Relaxed structures from a DFT study of Fe on Al's site in Al2O3 (R-3c)

They can include metastable forms and reference structures, such as a clean host or a free molecule. Learned potentials proposed many of the starting structures, and made any amorphous part.

A periodic cell (Al75FeO114, net moment 5 μB), relaxed in DD-r2SCAN (32.2% exact exchange):
190
Lattice="4.7188 10.8976 -4.2966 7.0782 -9.5354 -4.2966 -11.797 -1.3622 -4.2966" pbc="T T T"
O -0.728 -1.476 -11.815
O 1.614 0.1 -11.819
O -0.916 1.365 -11.814
Al -0.01 -0.003 -10.979
Al -0.002 -2.721 -10.506
Al 2.349 1.348 -10.497
Al -2.361 1.364 -10.502
O -1.641 -5.336 -9.669
O -3.807 -4.085 -9.667
O 0.916 -4.078 -9.669
O -1.639 -2.832 -9.67
O 3.083 -2.837 -9.666
O -3.996 -1.251 -9.67
O 0.719 -1.252 -9.665
O 5.441 -1.257 -9.666
O -1.448 0.001 -9.668
O 3.269 -0.01 -9.653
O -3.997 1.252 -9.669
O 0.718 1.252 -9.665
O 5.442 1.252 -9.674
O -1.637 2.835 -9.666
O 3.082 2.834 -9.674
O -3.805 4.086 -9.67
O 0.909 4.089 -9.666
O -1.639 5.339 -9.666
Al -4.719 -5.447 -8.83
Al -0.002 -5.428 -8.838
Al -2.361 -1.361 -8.832
Al 2.356 -1.367 -8.826
Al 7.078 -1.364 -8.828
Al -4.72 2.725 -8.835
Al -0.002 2.725 -8.828
Al 4.718 2.724 -8.832
Al -2.362 6.81 -8.83
Al -4.72 -8.17 -8.356
Al -2.361 -4.084 -8.354
Al 2.362 -4.087 -8.356
Al -4.72 0 -8.356
Al -0.001 0.001 -8.355
Al 4.714 -0.001 -8.35
Al 9.436 -0.001 -8.355
Al -2.36 4.085 -8.355
Al 2.36 4.09 -8.35
Al -4.722 8.171 -8.354
O -0.961 -9.61 -7.495
O -3.081 -8.284 -7.521
O -5.443 -6.7 -7.518
O -0.765 -6.623 -7.495
O 1.444 -5.45 -7.521
O -3.283 -5.441 -7.516
O -5.446 -4.195 -7.518
O -0.721 -4.173 -7.522
O 3.997 -4.197 -7.518
O -3.082 -2.613 -7.52
O 1.639 -2.614 -7.518
O 6.355 -2.614 -7.519
O -5.631 -1.371 -7.531
O -0.915 -1.357 -7.519
O 3.805 -1.364 -7.515
O 8.522 -1.363 -7.519
O -3.084 -0.11 -7.52
O 1.634 -0.111 -7.517
O 6.354 -0.11 -7.521
O -5.441 1.476 -7.527
O -0.723 1.473 -7.519
O 3.995 1.473 -7.521
O 8.715 1.471 -7.517
O -3.271 2.724 -7.52
O 1.446 2.725 -7.521
O 6.163 2.723 -7.521
O -5.436 3.983 -7.531
O -0.723 3.976 -7.519
O 3.997 3.976 -7.521
O 8.715 3.978 -7.515
O -7.802 5.558 -7.52
O -3.082 5.555 -7.518
O 1.634 5.559 -7.515
O -5.635 6.811 -7.52
O -0.915 6.81 -7.518
O -3.085 8.051 -7.516
Al -7.079 -6.81 -6.681
Al -2.385 -6.802 -6.668
Al 2.379 -6.794 -6.668
Al -4.718 -2.724 -6.685
Al 0.001 -2.715 -6.683
Al 4.719 -2.724 -6.681
Al 9.437 -2.723 -6.682
Al -7.079 1.362 -6.684
Al -2.358 1.361 -6.682
Al 2.358 1.362 -6.683
Al 7.078 1.362 -6.683
Al -4.72 5.45 -6.685
Al -0.001 5.448 -6.681
Al 4.718 5.45 -6.683
Al -2.355 9.509 -6.668
Al 2.376 -9.536 -6.2
Al -4.727 -5.443 -6.206
Al -0.008 -5.434 -6.2
Al 4.727 -5.446 -6.206
Al -7.078 -1.37 -6.217
Al -2.357 -1.363 -6.209
Al 2.361 -1.362 -6.205
Al 7.077 -1.362 -6.206
Al -9.445 2.728 -6.217
Al -4.713 2.729 -6.217
Al 0 2.724 -6.206
Al 4.718 2.724 -6.208
Al -2.361 6.802 -6.206
Al 2.358 6.809 -6.206
Al 7.077 6.81 -6.206
O 3.091 -8.061 -5.356
O 0.912 -6.811 -5.378
O 5.633 -6.809 -5.369
O -1.644 -5.552 -5.356
O 3.086 -5.556 -5.369
O 7.798 -5.557 -5.371
O -8.716 -3.979 -5.37
O -3.999 -3.976 -5.369
O 0.724 -3.973 -5.369
O 5.442 -3.975 -5.369
O -6.166 -2.727 -5.371
O -1.445 -2.722 -5.368
O 3.273 -2.725 -5.369
O -8.716 -1.477 -5.372
O -3.99 -1.479 -5.373
O 0.724 -1.472 -5.371
O 5.44 -1.473 -5.373
O -6.32 0.089 -5.413
O -1.634 0.11 -5.373
O 3.082 0.11 -5.373
O -8.561 1.341 -5.413
O -3.801 1.364 -5.372
O 0.914 1.361 -5.373
O 5.632 1.362 -5.375
O -1.635 2.614 -5.37
O 3.081 2.614 -5.375
O -6.356 2.656 -5.413
O -3.994 4.198 -5.371
O 0.722 4.198 -5.373
O 5.441 4.197 -5.375
O -1.446 5.447 -5.369
O 3.272 5.448 -5.373
O 0.721 6.701 -5.369
O 5.44 6.701 -5.373
O 3.082 8.281 -5.371
O 0.915 9.532 -5.369
Al 4.724 -8.174 -4.53
Al -2.363 -4.082 -4.53
Al 2.36 -4.086 -4.532
Al -9.456 -0.012 -4.542
Al -4.7 -0.01 -4.542
Al 0.001 0 -4.535
Al 4.719 0.001 -4.538
Al -2.358 4.085 -4.533
Al 2.359 4.085 -4.539
Al 4.718 8.171 -4.535
Al 2.362 -6.814 -4.054
Al -4.721 -2.727 -4.059
Al 0 -2.725 -4.058
Al 4.717 -2.724 -4.059
Al -2.357 1.361 -4.058
Al 2.359 1.363 -4.06
Al 0 5.449 -4.059
Al 4.719 5.448 -4.06
Fe -7.079 1.362 -3.998
O 1.636 -5.34 -3.224
O -0.914 -4.085 -3.221
O 3.805 -4.087 -3.222
O -3.084 -2.837 -3.221
O 1.637 -2.836 -3.222
O -5.443 -1.25 -3.225
O -0.719 -1.254 -3.222
O 3.994 -1.254 -3.224
O -3.254 -0.014 -3.225
O 1.446 0 -3.223
O -5.354 1.248 -3.198
O 3.998 1.249 -3.231
O -0.722 1.251 -3.223
O -3.072 2.838 -3.219
O 1.627 2.837 -3.234
O -0.911 4.089 -3.221
O 3.801 4.086 -3.231
O 1.635 5.341 -3.224
Al -2.353 -1.369 -2.386
Al 2.357 -1.363 -2.386
Al -0.001 2.723 -2.388
Al -0.003 -0.003 -1.912
O 0.912 -1.365 -1.077
O -1.636 -0.113 -1.072
O 0.713 1.47 -1.076

A periodic cell (Al75FeO114, charge -1, net moment 4 μB), relaxed in DD-r2SCAN (32.2% exact exchange):
190
Lattice="4.7188 10.8976 -4.2966 7.0782 -9.5354 -4.2966 -11.797 -1.3622 -4.2966" pbc="T T T"
O -0.729 -1.475 -11.808
O 1.634 0.111 -11.818
O -0.913 1.364 -11.819
Al -0.001 -0.001 -10.979
Al 0.004 -2.724 -10.501
Al -2.358 1.363 -10.504
Al 2.359 1.362 -10.511
O -1.637 -5.334 -9.664
O -3.806 -4.077 -9.659
O 0.912 -4.09 -9.665
O -1.633 -2.833 -9.666
O 3.079 -2.836 -9.671
O -3.987 -1.25 -9.673
O 0.723 -1.253 -9.671
O 5.441 -1.251 -9.671
O -1.445 -0.002 -9.673
O 3.274 0 -9.677
O -3.988 1.254 -9.667
O 0.721 1.252 -9.678
O 5.441 1.254 -9.672
O -1.637 2.839 -9.675
O 3.081 2.836 -9.679
O -3.805 4.086 -9.668
O 0.911 4.087 -9.674
O -1.639 5.341 -9.666
Al 0 -5.452 -8.831
Al -4.724 -5.44 -8.823
Al -2.356 -1.36 -8.828
Al 2.359 -1.358 -8.831
Al 7.073 -1.36 -8.828
Al -4.716 2.722 -8.83
Al 0.001 2.723 -8.835
Al 4.715 2.724 -8.834
Al -2.363 6.813 -8.831
Al -4.716 -8.167 -8.357
Al -2.356 -4.088 -8.355
Al 2.357 -4.085 -8.356
Al -4.72 -0.009 -8.352
Al 0.006 0.005 -8.352
Al 4.711 0.005 -8.353
Al 9.437 0.003 -8.355
Al -2.359 4.088 -8.357
Al 2.36 4.08 -8.355
Al -4.728 8.171 -8.357
O -0.747 1.479 -7.553
O 4.013 3.995 -7.554
O -0.915 -9.537 -7.522
O -3.081 -8.283 -7.523
O -5.446 -6.701 -7.513
O -0.722 -6.703 -7.524
O -3.272 -5.445 -7.515
O 1.447 -5.45 -7.521
O -5.442 -4.202 -7.516
O -0.72 -4.199 -7.521
O 3.989 -4.194 -7.518
O -3.069 -2.619 -7.516
O 1.634 -2.619 -7.523
O 6.354 -2.611 -7.519
O -5.583 -1.395 -7.524
O -0.911 -1.361 -7.52
O 3.81 -1.378 -7.544
O 8.52 -1.35 -7.516
O -3.08 -0.113 -7.52
O 1.643 -0.114 -7.535
O 6.352 -0.108 -7.521
O -5.419 1.48 -7.515
O 3.997 1.48 -7.536
O 8.714 1.476 -7.52
O -3.269 2.73 -7.519
O 1.436 2.725 -7.54
O 6.171 2.725 -7.524
O -5.441 3.978 -7.519
O -0.728 3.982 -7.524
O 8.715 3.978 -7.521
O -7.797 5.559 -7.515
O -3.084 5.558 -7.52
O 1.635 5.555 -7.521
O -5.632 6.806 -7.508
O -0.918 6.809 -7.52
O -3.086 8.062 -7.521
Al -7.08 -6.81 -6.683
Al -2.36 -6.811 -6.685
Al 2.36 -6.81 -6.683
Al -4.705 -2.734 -6.682
Al 0.002 -2.725 -6.679
Al 4.717 -2.72 -6.683
Al 9.438 -2.708 -6.683
Al -7.061 1.364 -6.683
Al -2.358 1.36 -6.685
Al 7.078 1.364 -6.679
Al -4.719 5.447 -6.681
Al -0.002 5.448 -6.68
Al 4.717 5.448 -6.686
Al -2.361 9.535 -6.683
Al 2.357 1.371 -6.632
Al 2.356 -9.532 -6.205
Al -4.721 -5.452 -6.206
Al -0.001 -5.451 -6.208
Al 4.713 -5.441 -6.208
Al -7.057 -1.354 -6.209
Al -2.355 -1.362 -6.203
Al 2.361 -1.359 -6.216
Al 7.074 -1.358 -6.203
Al -9.454 2.742 -6.21
Al -4.712 2.724 -6.208
Al -0.008 2.722 -6.221
Al 4.722 2.73 -6.22
Al -2.362 6.812 -6.207
Al 2.356 6.808 -6.205
Al 7.074 6.804 -6.208
O 0.838 1.333 -5.463
O 3.099 2.693 -5.462
O 3.085 -8.062 -5.369
O 0.917 -6.813 -5.378
O 5.626 -6.806 -5.37
O -1.639 -5.559 -5.378
O 3.081 -5.558 -5.371
O -8.717 -3.985 -5.369
O -3.997 -3.981 -5.37
O 0.721 -3.984 -5.371
O 5.438 -3.973 -5.369
O -6.161 -2.727 -5.366
O -1.449 -2.734 -5.376
O 3.27 -2.73 -5.375
O -8.716 -1.477 -5.375
O -3.988 -1.478 -5.361
O 0.718 -1.488 -5.377
O 5.443 -1.473 -5.37
O -1.643 0.108 -5.37
O 3.124 0.079 -5.437
O -8.523 1.363 -5.379
O -3.803 1.363 -5.369
O 5.647 1.366 -5.377
O -6.35 2.616 -5.371
O -1.645 2.621 -5.376
O -3.996 4.198 -5.37
O 0.712 4.205 -5.377
O 5.451 4.201 -5.376
O -1.452 5.454 -5.37
O 3.275 5.456 -5.372
O 0.716 6.707 -5.375
O 5.44 6.697 -5.368
O 3.072 8.277 -5.36
O 0.908 9.537 -5.369
O 7.789 -5.543 -5.342
O -6.333 0.111 -5.337
Al 4.721 -8.173 -4.534
Al -2.36 -4.091 -4.533
Al 2.355 -4.086 -4.533
Al -9.438 -0.002 -4.548
Al -4.708 -0.001 -4.526
Al 0.017 0.004 -4.536
Al 4.706 0.016 -4.531
Al -2.359 4.089 -4.533
Al 2.359 4.075 -4.547
Al 4.711 8.162 -4.524
Al 2.359 -6.813 -4.061
Al -4.723 -2.727 -4.059
Al -0.007 -2.718 -4.054
Al 4.715 -2.717 -4.061
Al -7.073 1.355 -4.062
Al -2.352 1.361 -4.062
Al 4.716 5.442 -4.062
Al 0.006 5.451 -4.055
Fe 2.335 1.377 -3.954
O 1.639 -5.346 -3.222
O -0.918 -4.088 -3.223
O 3.806 -4.088 -3.223
O 1.632 -2.86 -3.217
O -3.094 -2.845 -3.218
O -5.439 -1.256 -3.215
O -0.781 -1.281 -3.227
O 3.995 -1.259 -3.221
O 1.34 -0.151 -3.179
O -3.279 0.004 -3.218
O 4.165 1.229 -3.177
O -5.44 1.256 -3.214
O -0.726 1.256 -3.223
O -3.084 2.835 -3.223
O 1.57 2.979 -3.183
O -0.931 4.101 -3.218
O 3.809 4.086 -3.225
O 1.64 5.391 -3.228
Al -2.378 -1.37 -2.385
Al 2.357 -1.38 -2.383
Al -0.019 2.734 -2.379
Al -0.005 -0.032 -1.914
O -1.641 -0.113 -1.07
O 0.72 1.472 -1.082
O 0.902 -1.385 -1.037

A periodic cell (Al75FeO114, charge +1, net moment 2 μB), relaxed in r2SCAN:
190
Lattice="4.7594 10.9914 -4.332 7.1392 -9.6175 -4.332 -11.8986 -1.3739 -4.332" pbc="T T T"
O -0.726 -1.484 -11.914
O 1.668 0.118 -11.907
O -0.92 1.373 -11.913
Al -0.005 -0.001 -11.07
Al 0.001 -2.745 -10.59
Al -2.38 1.373 -10.588
Al 2.355 1.377 -10.563
O 0.731 -1.26 -9.75
O 3.306 0.01 -9.759
O 5.491 1.265 -9.755
O 3.108 2.854 -9.755
O -1.645 -5.39 -9.743
O -3.835 -4.124 -9.745
O 0.921 -4.122 -9.747
O -1.648 -2.863 -9.744
O 3.108 -2.859 -9.746
O -4.032 -1.264 -9.743
O 5.49 -1.262 -9.746
O -1.459 -0.002 -9.747
O -4.031 1.261 -9.748
O 0.719 1.264 -9.743
O -1.654 2.859 -9.746
O -3.84 4.123 -9.744
O 0.92 4.119 -9.746
O -1.653 5.385 -9.745
Al -4.762 -5.496 -8.904
Al -0.003 -5.47 -8.898
Al -2.379 -1.376 -8.907
Al 2.38 -1.373 -8.907
Al 7.141 -1.379 -8.901
Al -4.758 2.747 -8.916
Al -0.008 2.749 -8.9
Al 4.759 2.747 -8.907
Al -2.379 6.869 -8.904
Al -4.767 -8.242 -8.421
Al -2.389 -4.122 -8.42
Al 2.383 -4.118 -8.421
Al -4.753 -0.005 -8.427
Al -0.002 -0.003 -8.42
Al 4.762 0 -8.414
Al 9.521 0 -8.421
Al -2.38 4.123 -8.422
Al 2.377 4.12 -8.415
Al -4.756 8.236 -8.42
O -0.896 -9.601 -7.606
O -3.105 -8.363 -7.583
O -5.489 -6.758 -7.579
O -0.734 -6.79 -7.597
O -3.301 -5.501 -7.579
O 1.447 -5.498 -7.585
O -0.734 -4.254 -7.575
O -5.489 -4.231 -7.579
O 4.03 -4.233 -7.58
O -3.111 -2.638 -7.58
O 1.648 -2.638 -7.582
O 6.411 -2.636 -7.579
O -5.688 -1.363 -7.565
O -0.922 -1.379 -7.582
O 3.836 -1.373 -7.584
O 8.598 -1.371 -7.579
O -3.108 -0.113 -7.58
O 1.652 -0.111 -7.585
O 6.41 -0.11 -7.581
O -5.486 1.482 -7.58
O -0.728 1.483 -7.579
O 4.03 1.485 -7.584
O 8.789 1.486 -7.584
O -3.3 2.744 -7.58
O 1.458 2.747 -7.581
O 6.216 2.747 -7.584
O -5.494 4 -7.566
O -0.73 4.01 -7.579
O 4.03 4.01 -7.585
O 8.789 4.01 -7.583
O -7.867 5.608 -7.58
O -3.111 5.608 -7.579
O 1.651 5.607 -7.584
O -5.68 6.869 -7.58
O -0.923 6.871 -7.579
O -3.106 8.14 -7.579
Al -7.143 1.376 -6.81
Al -7.141 -6.87 -6.74
Al -2.403 -6.878 -6.728
Al 2.383 -6.85 -6.732
Al -4.759 -2.749 -6.738
Al 0 -2.747 -6.738
Al 4.759 -2.747 -6.74
Al 9.52 -2.738 -6.741
Al -2.372 1.367 -6.741
Al 2.379 1.373 -6.742
Al 7.14 1.374 -6.742
Al -4.759 5.497 -6.738
Al 0 5.496 -6.739
Al 4.759 5.496 -6.743
Al -2.36 9.606 -6.724
Al -4.765 -5.494 -6.254
Al 4.762 -5.493 -6.254
Al -7.157 -1.399 -6.272
Al -2.378 -1.377 -6.258
Al 2.378 -1.375 -6.257
Al 7.139 -1.375 -6.254
Al -4.728 2.745 -6.27
Al -0.001 2.748 -6.254
Al 4.759 2.748 -6.26
Al -9.533 2.774 -6.269
Al -2.379 6.866 -6.254
Al 2.38 6.871 -6.257
Al 7.139 6.871 -6.254
Al 2.387 -9.632 -6.236
Al 0.012 -5.485 -6.232
O 3.101 -8.132 -5.424
O 0.92 -6.871 -5.421
O 5.681 -6.869 -5.414
O -1.647 -5.617 -5.425
O 3.106 -5.605 -5.416
O 7.871 -5.608 -5.412
O -8.789 -4.006 -5.413
O -4.032 -4.011 -5.414
O 0.733 -4.007 -5.413
O 5.489 -4.009 -5.414
O -1.457 -2.753 -5.418
O -6.22 -2.742 -5.412
O 3.302 -2.746 -5.414
O -8.787 -1.478 -5.41
O -4.03 -1.486 -5.414
O 0.728 -1.485 -5.415
O 5.49 -1.484 -5.412
O -6.4 0.13 -5.415
O -1.654 0.11 -5.413
O 3.107 0.112 -5.417
O -8.596 1.361 -5.424
O -3.842 1.372 -5.411
O 0.921 1.375 -5.412
O 5.68 1.375 -5.413
O -6.424 2.632 -5.419
O -1.653 2.635 -5.414
O 3.11 2.637 -5.414
O -4.033 4.23 -5.412
O 0.729 4.232 -5.413
O 5.488 4.232 -5.414
O -1.458 5.495 -5.414
O 3.303 5.496 -5.417
O 0.73 6.757 -5.414
O 5.49 6.758 -5.412
O 3.11 8.355 -5.415
O 0.923 9.612 -5.413
Al 4.758 -8.244 -4.575
Al -2.38 -4.124 -4.575
Al 2.384 -4.118 -4.569
Al -9.544 -0.015 -4.571
Al -4.73 -0.011 -4.561
Al -0.002 -0.002 -4.575
Al 4.757 -0.001 -4.585
Al -2.378 4.123 -4.572
Al 2.379 4.124 -4.584
Al 4.76 8.246 -4.575
Fe -7.142 1.369 -4.166
Al 2.379 -6.868 -4.085
Al -4.758 -2.753 -4.088
Al -0.001 -2.747 -4.089
Al 4.759 -2.749 -4.09
Al -2.373 1.381 -4.088
Al 2.371 1.371 -4.096
Al -0.001 5.497 -4.09
Al 4.761 5.505 -4.097
O -0.922 -4.124 -3.253
O -5.485 -1.255 -3.252
O -5.493 1.28 -3.27
O 3.837 4.128 -3.251
O 1.65 -5.385 -3.249
O 3.837 -4.121 -3.247
O -3.109 -2.857 -3.249
O 1.648 -2.86 -3.247
O -0.731 -1.262 -3.249
O 4.026 -1.262 -3.249
O -3.309 0.009 -3.244
O 1.457 0 -3.248
O -0.728 1.264 -3.248
O 4.026 1.261 -3.25
O -3.111 2.861 -3.248
O 1.66 2.86 -3.237
O -0.92 4.122 -3.247
O 1.653 5.388 -3.248
Al -2.377 -1.377 -2.405
Al 2.37 -1.378 -2.409
Al -0.002 2.748 -2.407
Al -0.004 -0.001 -1.927
O 0.924 -1.369 -1.079
O -1.654 -0.111 -1.085
O 0.726 1.485 -1.083

A periodic cell (Al75FeO114, net moment 5 μB), relaxed in r2SCAN:
190
Lattice="4.7594 10.9914 -4.332 7.1392 -9.6175 -4.332 -11.8986 -1.3739 -4.332" pbc="T T T"
O -0.734 -1.489 -11.912
O 1.628 0.102 -11.915
O -0.924 1.376 -11.911
Al -0.01 -0.003 -11.072
Al -0.002 -2.745 -10.59
Al -2.382 1.376 -10.586
Al 2.367 1.359 -10.58
O 5.489 1.263 -9.755
O 3.108 2.858 -9.755
O -1.655 -5.382 -9.748
O -3.84 -4.12 -9.746
O 0.924 -4.113 -9.749
O -1.653 -2.857 -9.749
O 3.109 -2.861 -9.745
O -4.031 -1.262 -9.749
O 0.726 -1.263 -9.744
O 5.488 -1.268 -9.746
O -1.461 0.001 -9.747
O 3.298 -0.009 -9.733
O -4.031 1.263 -9.749
O 0.724 1.263 -9.744
O -1.651 2.86 -9.745
O -3.837 4.121 -9.749
O 0.916 4.124 -9.746
O -1.653 5.385 -9.746
Al -4.76 -5.494 -8.905
Al 0 -5.48 -8.915
Al -2.382 -1.373 -8.907
Al 2.376 -1.379 -8.901
Al 7.139 -1.376 -8.902
Al -4.762 2.748 -8.91
Al -0.003 2.748 -8.902
Al 4.759 2.748 -8.908
Al -2.382 6.869 -8.905
Al -4.761 -8.241 -8.423
Al -2.38 -4.119 -8.421
Al 2.382 -4.123 -8.423
Al -4.762 0.001 -8.422
Al -0.001 0.001 -8.421
Al 4.755 -0.001 -8.416
Al 9.517 -0.001 -8.421
Al -2.381 4.121 -8.422
Al 2.38 4.125 -8.416
Al -4.762 8.242 -8.421
O -0.97 -9.695 -7.558
O -3.107 -8.356 -7.583
O -5.49 -6.758 -7.58
O -0.773 -6.679 -7.558
O -3.311 -5.489 -7.577
O 1.456 -5.497 -7.583
O -5.493 -4.232 -7.58
O -0.727 -4.21 -7.583
O 4.031 -4.233 -7.58
O -3.109 -2.636 -7.582
O 1.653 -2.637 -7.579
O 6.409 -2.637 -7.581
O -5.679 -1.383 -7.594
O -0.923 -1.369 -7.58
O 3.838 -1.376 -7.577
O 8.595 -1.374 -7.581
O -3.11 -0.111 -7.581
O 1.649 -0.112 -7.579
O 6.408 -0.111 -7.583
O -5.488 1.489 -7.589
O -0.729 1.486 -7.581
O 4.029 1.486 -7.583
O 8.791 1.484 -7.579
O -3.299 2.747 -7.582
O 1.458 2.748 -7.583
O 6.216 2.747 -7.583
O -5.482 4.017 -7.594
O -0.73 4.011 -7.581
O 4.031 4.01 -7.583
O 8.79 4.012 -7.577
O -7.869 5.606 -7.581
O -3.109 5.603 -7.58
O 1.648 5.607 -7.577
O -5.683 6.87 -7.582
O -0.923 6.869 -7.58
O -3.111 8.121 -7.577
Al -7.14 -6.869 -6.739
Al -2.408 -6.863 -6.724
Al 2.399 -6.85 -6.724
Al -4.759 -2.748 -6.742
Al 0.001 -2.738 -6.74
Al 4.76 -2.748 -6.739
Al 9.518 -2.746 -6.739
Al -7.14 1.374 -6.731
Al -2.379 1.373 -6.739
Al 2.378 1.373 -6.74
Al 7.139 1.373 -6.74
Al -4.761 5.496 -6.742
Al -0.001 5.495 -6.739
Al 4.759 5.496 -6.74
Al -2.373 9.59 -6.724
Al -4.768 -5.49 -6.255
Al 4.768 -5.492 -6.255
Al -7.14 -1.382 -6.267
Al -2.377 -1.374 -6.258
Al 2.382 -1.374 -6.254
Al 7.138 -1.374 -6.255
Al 0 2.748 -6.255
Al 4.759 2.748 -6.257
Al -9.526 2.752 -6.267
Al -4.753 2.752 -6.267
Al -2.382 6.86 -6.255
Al 2.378 6.867 -6.254
Al 7.139 6.869 -6.255
Al 2.398 -9.62 -6.248
Al -0.008 -5.478 -6.248
O -6.373 0.088 -5.462
O -8.637 1.353 -5.462
O -6.41 2.681 -5.462
O 3.117 -8.13 -5.401
O 0.92 -6.869 -5.423
O 5.682 -6.868 -5.413
O -1.658 -5.6 -5.401
O 3.113 -5.604 -5.414
O 7.865 -5.605 -5.416
O -8.791 -4.013 -5.414
O -4.033 -4.011 -5.413
O 0.731 -4.007 -5.412
O 5.489 -4.009 -5.414
O -6.219 -2.751 -5.416
O -1.457 -2.746 -5.412
O 3.301 -2.749 -5.413
O -8.791 -1.49 -5.416
O -4.025 -1.492 -5.417
O 0.73 -1.484 -5.415
O 5.487 -1.486 -5.417
O -1.649 0.111 -5.417
O 3.109 0.111 -5.417
O -3.834 1.376 -5.416
O 0.922 1.373 -5.417
O 5.681 1.374 -5.42
O -1.649 2.637 -5.414
O 3.108 2.636 -5.42
O -4.028 4.234 -5.416
O 0.729 4.234 -5.417
O 5.487 4.233 -5.42
O -1.458 5.494 -5.414
O 3.3 5.495 -5.417
O 0.728 6.758 -5.413
O 5.487 6.758 -5.417
O 3.108 8.353 -5.415
O 0.923 9.613 -5.412
Al 4.765 -8.244 -4.569
Al -2.383 -4.117 -4.569
Al 2.381 -4.12 -4.57
Al -9.534 -0.008 -4.583
Al -4.746 -0.009 -4.583
Al 0.001 0.001 -4.575
Al 4.76 0.001 -4.578
Al -2.379 4.12 -4.573
Al 2.38 4.12 -4.578
Al 4.759 8.242 -4.575
Al 2.382 -6.873 -4.084
Al -4.762 -2.75 -4.091
Al 0.001 -2.748 -4.09
Al 4.758 -2.747 -4.09
Al -2.378 1.372 -4.089
Al 2.381 1.375 -4.09
Al 0 5.496 -4.09
Al 4.759 5.494 -4.09
Fe -7.14 1.374 -4.012
O 1.65 -5.386 -3.251
O -5.489 -1.261 -3.251
O -3.283 -0.014 -3.251
O 4.032 1.26 -3.257
O 1.641 2.861 -3.262
O 3.833 4.121 -3.257
O -0.922 -4.12 -3.247
O 3.837 -4.122 -3.249
O -3.111 -2.862 -3.247
O 1.651 -2.86 -3.249
O -0.725 -1.265 -3.248
O 4.028 -1.265 -3.25
O 1.458 0.001 -3.249
O -5.398 1.26 -3.226
O -0.729 1.261 -3.25
O -3.099 2.863 -3.245
O -0.92 4.124 -3.248
O 1.649 5.387 -3.25
Al -2.373 -1.381 -2.408
Al 2.377 -1.375 -2.407
Al -0.001 2.746 -2.41
Al -0.002 -0.003 -1.926
O 0.92 -1.376 -1.085
O -1.65 -0.114 -1.08
O 0.72 1.483 -1.085
